Relaxed structures: Fm-3m Au(110) on F-43m GaAs(110)

2 cells of Au(110) on 1 of GaAs(110), with [001] along [1-10]; the film is strained by −2.8% and −2.8% in the plane and +4.7% along its normal. The learned potential PET-MAD placed the film on the substrate, for up to three pairs of terminations. DFT then relaxed up to 6 Å on each side of the interface, with the rest of the substrate held and the rest of the film rigid, and the same atoms of each slab alone.

The interface (As12Au16Ga12), relaxed in r2SCAN+rVV10:
40
Lattice="3.9949 0 0 0 5.6497 0 0 0 48" pbc="T T F"
As 3.987 1.229 6.509
Ga 1.99 2.421 7.178
Ga 3.994 0.015 8.663
As 1.995 4.246 8.762
As 3.994 1.387 10.728
Ga 1.997 2.811 10.76
Ga 0 0 12.742
As 1.998 4.237 12.742
As 0 1.412 14.739
Ga 1.998 2.825 14.739
Ga 0 0 16.737
As 1.998 4.237 16.737
As 0 1.412 18.734
Ga 1.998 2.825 18.734
Ga 0 0 20.732
As 1.998 4.237 20.732
As 0 1.412 22.729
Ga 1.998 2.825 22.729
Ga 0.006 0.006 24.739
As 2.004 4.244 24.721
Ga 2.031 2.813 26.699
As 0.031 1.417 26.754
As 1.962 4.184 28.728
Ga 3.968 5.603 28.708
Au 2.82 0.423 30.896
Au 2.755 3.156 30.851
Au 0.734 1.805 32.358
Au 0.764 4.634 32.354
Au 2.718 0.39 33.913
Au 2.731 3.216 33.858
Au 0.73 1.811 35.412
Au 0.718 4.623 35.413
Au 2.717 0.393 36.928
Au 2.717 3.218 36.928
Au 0.72 1.808 38.44
Au 0.72 4.632 38.44
Au 2.718 0.393 40.045
Au 2.718 3.218 40.045
Au 0.723 1.804 41.439
Au 0.723 4.629 41.439

The strained slab of Fm-3m Au(110) alone (Au16), relaxed in r2SCAN+rVV10:
16
Lattice="3.9949 0 0 0 5.6497 0 0 0 24" pbc="T T F"
Au 2.749 0.396 6.754
Au 2.749 3.221 6.754
Au 0.751 1.808 8.146
Au 0.751 4.633 8.146
Au 2.748 0.396 9.739
Au 2.748 3.22 9.739
Au 0.751 1.808 11.231
Au 0.751 4.633 11.231
Au 2.748 0.396 12.773
Au 2.748 3.22 12.773
Au 0.75 1.81 14.285
Au 0.75 4.635 14.285
Au 2.749 0.395 15.89
Au 2.749 3.22 15.89
Au 0.754 1.807 17.285
Au 0.754 4.631 17.285
